Relaxed structures from a DFT study of Mg on Hf's site next to N on O's site in HfO2 (P21/c); on the O site with 3 Hf at a mean 2.08 Å

They can include metastable forms, forms that only their symmetry keeps from distorting, and reference structures, such as a clean host or a free molecule. Many lattices were held, and may come from another functional. Learned potentials proposed many of the starting structures, and made any amorphous part.

A supercell with the defect (47 Hf, 1 Mg, 1 N and 95 O atoms, charge +2, net moment 1 μB), relaxed in HSE06:
144
Lattice="-4.2489 10.3633 -5.2169 4.2489 10.3633 5.2169 11.0918 -5.1816 -5.2374" pbc="T T T"
Mg 6.937 5.214 -9.055
O 6.129 6.571 -7.85
O 6.564 3.788 -7.701
O 6.651 9.07 -7.732
O 8.751 6.291 -7.301
O 8.481 11.24 -7.059
O 8.487 0.877 -7.039
O 3.349 6.023 -7.031
Hf 5.069 10.164 -6.768
Hf 5.066 4.958 -6.719
Hf 7.286 2.381 -6.343
Hf 2.233 7.567 -6.346
Hf 7.22 7.624 -6.299
O 9.002 3.576 -6.132
O 9.026 -1.712 -6.034
O 3.889 3.459 -6.011
O 3.929 8.634 -6.033
O 8.983 8.678 -6.009
O -1.264 8.765 -5.854
O 10.834 -3.891 -5.377
O 5.744 1.257 -5.351
O 10.847 1.259 -5.366
O 0.629 6.441 -5.348
O 5.723 6.435 -5.297
O 10.892 6.434 -5.316
O 0.633 11.634 -5.32
O 5.713 11.601 -5.342
O 10.878 11.584 -5.332
O 6.21 3.918 -5.102
O 1.138 9.093 -5.134
O 6.22 9.072 -5.121
O 8.122 6.762 -4.601
O 8.059 1.741 -4.46
O 2.921 6.879 -4.424
O 8.019 12.041 -4.449
O 2.934 12.083 -4.419
Hf 9.758 2.802 -4.159
Hf -0.352 7.818 -4.243
Hf 9.747 7.986 -4.155
O -2.048 11.992 -4.195
Hf 9.716 13.098 -4.164
Hf 9.769 -2.37 -4.137
Hf 4.657 2.777 -4.144
Hf 4.631 7.96 -4.12
Hf 4.661 13.173 -4.145
Hf -0.316 13.255 -4.085
Hf 6.879 0.222 -3.724
Hf 11.997 0.206 -3.706
Hf 1.808 5.344 -3.684
Hf 6.87 5.384 -3.706
Hf 12.009 5.407 -3.67
Hf 1.774 10.592 -3.718
Hf 6.849 10.561 -3.692
Hf 11.987 10.565 -3.697
Hf 6.886 15.758 -3.723
O 8.648 14.726 -3.473
O 8.592 -0.856 -3.433
O 3.475 4.251 -3.362
O 8.582 4.283 -3.425
O 8.539 9.419 -3.392
O 3.438 9.461 -3.408
O 3.475 14.674 -3.4
N -2.28 11.021 -3.344
O 10.414 1.349 -2.757
O 5.308 1.322 -2.731
O 0.25 6.468 -2.731
O 5.294 6.491 -2.708
O 10.42 6.522 -2.738
O 0.236 11.721 -2.702
O 5.287 11.679 -2.729
O 10.411 11.655 -2.745
O 5.318 16.88 -2.733
O 0.394 9.034 -2.614
O 5.796 -1.327 -2.515
O 0.678 3.804 -2.488
O 5.791 3.838 -2.488
O 10.889 3.852 -2.535
O 5.76 9.012 -2.509
O 10.901 9.033 -2.516
O 0.712 14.242 -2.475
O 5.798 14.194 -2.52
O 7.649 6.105 -1.873
O 2.506 0.9 -1.787
O 7.619 0.884 -1.836
O 2.516 6.013 -1.793
O 12.726 6.051 -1.818
O 2.469 11.186 -1.794
O 7.62 11.242 -1.846
O 2.54 16.476 -1.779
Hf 4.236 15.317 -1.561
Hf 4.222 -0.201 -1.52
Hf 4.226 4.934 -1.498
Hf -0.907 4.958 -1.523
Hf 9.336 4.973 -1.55
Hf 4.21 10.138 -1.523
Hf 9.327 10.136 -1.539
Hf -0.907 15.33 -1.511
Hf -0.768 10.178 -1.389
Hf 1.278 2.366 -1.113
Hf 6.461 2.376 -1.102
Hf 11.528 2.371 -1.117
Hf 1.341 7.505 -1.082
Hf 6.44 7.553 -1.088
Hf 11.554 7.564 -1.094
Hf 6.44 12.719 -1.092
Hf 1.368 12.756 -1.063
Hf 1.297 17.968 -1.045
O 13.208 3.447 -0.841
O 8.154 3.479 -0.802
O 3.015 8.63 -0.821
O 8.13 8.677 -0.772
O 3.069 13.818 -0.813
O 3.027 3.416 -0.701
O 4.878 6.438 -0.101
O 9.995 6.437 -0.128
O 4.871 11.616 -0.118
O 0.119 19.384 0.045
O 0.266 3.907 0.127
O 10.466 3.918 0.092
O 5.395 3.955 0.123
O 0.266 9.106 0.096
O 5.333 9.104 0.107
O 10.464 9.11 0.093
O 0.231 14.258 0.123
O 5.364 14.294 0.105
O 2.07 6.883 0.77
O 7.207 6.892 0.777
O 12.296 6.919 0.795
O 7.197 12.042 0.782
O 2.087 12.092 0.814
O 2.057 17.359 0.889
Hf 3.791 7.978 1.078
Hf 8.911 7.994 1.077
Hf 3.805 13.161 1.079
Hf 6.01 10.564 1.533
Hf 6.036 5.452 1.556
O 2.635 4.299 1.827
O 2.612 9.478 1.805
O 2.64 14.698 1.79
O 7.697 9.443 1.874
O 4.445 6.533 2.514
O 4.449 11.683 2.487
O 4.929 9.031 2.715
Hf 3.341 10.118 3.684
